Relaxed point defects in Sc2TeS2 (Immm)

Each is one defect in a periodic cell, named by the atoms that it adds and removes. Nearby atoms may have rearranged, and its site needn't be the most stable one. Unless it was free, the lattice is the bulk crystal's, which may come from another functional.

One interstitial K atom (KS20Sc20Te10, charge +1), relaxed in r2SCAN+rVV10:
51
Lattice="-3.8995 10.1589 0 -5.8493 -7.6192 -6.2654 -9.7488 -2.5397 6.2654" pbc="T T T"
Te -7.817 -2.578 -6.239
Sc -9.738 -2.589 -4.083
Sc -5.859 -2.54 -4.095
Sc -9.761 2.588 -4.136
S -9.768 -0.007 -3.85
S -5.832 -5.062 -3.761
S -5.846 -0.003 -3.839
S -9.736 -5.082 -3.716
S -7.816 2.519 -2.491
S -11.689 -7.627 -2.438
S -11.698 -2.543 -2.409
S -7.801 -2.538 -2.405
S -3.878 -2.534 -2.398
S -11.687 2.537 -2.437
Sc -3.906 0.05 -2.165
Sc -11.716 -5.089 -2.066
Sc -7.782 -5.084 -2.061
Sc -15.614 0 -2.137
Sc -11.697 -0.002 -2.115
Sc -7.788 -0.003 -2.149
Sc -7.793 5.027 -2.113
Te -13.676 -5.12 0.035
Te -9.731 -5.102 0.038
Te -17.578 -0.021 -0.013
Te -13.651 0.024 -0.018
Te -9.727 0.036 -0.018
Te -5.821 0.035 -0.006
Te -1.951 0.685 -0.015
Te -5.844 4.4 0.028
Te -9.72 5.102 0.042
K -5.851 7.618 0.012
Sc -11.695 -5.08 2.132
Sc -15.607 0.004 2.08
Sc -11.674 0.008 2.089
Sc -7.774 0.001 2.127
Sc -3.888 0.047 2.16
Sc -7.789 5.024 2.186
Sc -11.679 5.078 2.162
S -11.693 -2.538 2.43
S -7.797 -2.541 2.434
S -7.782 7.616 2.424
S -15.604 2.541 2.463
S -11.704 2.546 2.453
S -7.803 2.52 2.511
S -13.655 0.001 3.74
S -9.74 0.018 3.779
S -13.663 5.081 3.865
S -9.746 5.078 3.852
Sc -9.751 -2.485 4.1
Sc -13.649 2.491 4.126
Sc -9.774 2.538 4.155
